Computed properties of Pb6SnO8 (Fm-3m)

This crystal was built from Sr6SnO8 (Fm-3m; itself a constructed crystal) by replacing Sr by Pb.

Method
r2SCAN: meta-GGA DFT (VASP), gave the structure
HSE06: hybrid DFT (VASP), relaxed for itself
PBEsol: plane-wave DFT (VASP), relaxed for itself
SevenNet-0: machine-learned potential, relaxed for itself

Computing times, on virtual CPUs of a shared Intel Xeon server
Method | k-points | One run
r2SCAN (VASP) | 5×5×5 | 4.9 min on 2 CPUs
PBEsol (VASP) | 5×5×5 | 3.7 min on 1 CPU
TPSS (VASP) | 5×5×5 | 3.5 min on 6 CPUs
HSE06 (VASP) | 2×2×2 | 4 min on 16 CPUs
SevenNet-0 | n/a | under 1 s on 1 CPU
One run is the wall time to compute the 15-atom cell from scratch, at fixed geometry with those k-points, plus any analysis of its bands, orbitals and charges, which differs between methods. Semilocal runs correct the energies, forces and stresses of HSE06 (VASP) for a coarse k-mesh, and a single run's time leaves them out.

A machine-learned potential finds that this structure, once disturbed, distorts and gains at least 74 meV per atom. Spin-orbit coupling is left out of the properties listed below, though the crystal holds Pb. The HSE06 k-mesh is coarse, which can put its gap about 0.05 eV off.

Structure
The crystal is cubic, Fm-3m (No. 225), with a = 10.278 Å. Its sites are O 8c (1/4, 1/4, 1/4), 24e (0, 0, 0.2061); Pb 24d (0, 1/4, 1/4); Sn 4a (0, 0, 0). Sn has 6 O at 2.12 Å; Pb has 6 O at 2.57 to 2.61 Å.

Properties
Property | r2SCAN | HSE06 | PBEsol | SevenNet-0
Band gap (eV) | 0.19 | 0.55 | 0.00 | n/a
Formation energy (eV/atom) | −1.219 | −1.012 | −1.146 | −1.131
Volume per atom (Å³) | 18.10 | 18.04 | 17.79 | 18.63
Bulk modulus (GPa) | 96 | n/a | 95 | 82
Harmonic-mean electron mass (m_e) | n/a | 0.094 | n/a | n/a
Harmonic-mean hole mass (m_e) | n/a | 0.23 | n/a | n/a
Shear modulus (GPa) | 43 | n/a | 41 | 34
Debye temperature from elasticity (K) | 274 | n/a | 268 | 246

The r2SCAN gap is so narrow that the bands may be crossed or inverted.

Stability
At 0 K, PBEsol finds it unstable, with imaginary vibration at the zone centre (down to 200i cm⁻¹).